Relaxed surfaces of KZr2Te2O (P4/mmm)

Miller indices refer to the conventional cell with roughly a = 4.3 Å, c = 8.3 Å. A slab's termination, or an adsorbate's site, needn't be the most stable one. Unless it was free, the lattice is the bulk crystal's, which may come from another functional.

A (001) slab (4 K, 4 O, 8 Te and 8 Zr atoms), relaxed in r2SCAN+rVV10:
24
Lattice="6.131 0 0 0 6.131 0 0 0 32.26" pbc="T T F"
K 0 0 8.367
Te 3.066 0 9.818
Te 0 3.066 9.818
O 0 0 11.881
Zr 1.536 1.536 11.928
Zr 4.595 1.536 11.928
Zr 1.536 4.595 11.928
Zr 4.595 4.595 11.928
O 3.066 3.066 11.961
Te 3.066 0 14.047
Te 0 3.066 14.047
K 0 0 16.13
K 3.066 3.066 16.13
Te 3.066 0 18.213
Te 0 3.066 18.213
Zr 1.536 1.536 20.332
Zr 4.595 1.536 20.332
O 3.066 3.066 20.299
Zr 1.536 4.595 20.332
Zr 4.595 4.595 20.332
O 0 0 20.379
Te 3.066 0 22.442
Te 0 3.066 22.442
K 0 0 23.893

A (001) slab with Te2Zr2O beyond the crystal's formula (1 K, 2 O, 4 Te and 4 Zr atoms), relaxed in r2SCAN+rVV10:
11
Lattice="4.3353 0 0 0 4.3353 0 0 0 28.1303" pbc="T T F"
Te 2.168 2.168 7.862
Zr 2.168 0 9.91
Zr 0 2.168 9.91
O 0 0 10.081
Te 2.168 2.168 12.034
K 0 0 14.065
Te 2.168 2.168 16.097
O 0 0 18.05
Zr 2.168 0 18.22
Zr 0 2.168 18.22
Te 2.168 2.168 20.269

A (001) slab with Te4Zr2O2 beyond the crystal's formula (2 K, 4 O, 8 Te and 6 Zr atoms), relaxed in r2SCAN+rVV10:
20
Lattice="4.3353 0 0 0 8.6706 0 0 0 28.1303" pbc="T T F"
Te 2.168 2.167 8.033
Te 2.168 6.504 8.033
Zr 2.168 4.335 9.944
Zr 0 1.933 9.988
O 0 4.335 10.033
Zr 0 6.738 9.988
O 0 0 10.156
Te 2.168 2.237 12.063
Te 2.168 6.433 12.063
K 0 0 13.99
K 0 4.335 14.14
Te 2.168 2.098 16.067
Te 2.168 6.572 16.067
O 0 4.335 17.974
O 0 0 18.098
Zr 0 2.402 18.142
Zr 0 6.268 18.142
Zr 2.168 0 18.187
Te 2.168 2.168 20.097
Te 2.168 6.502 20.097
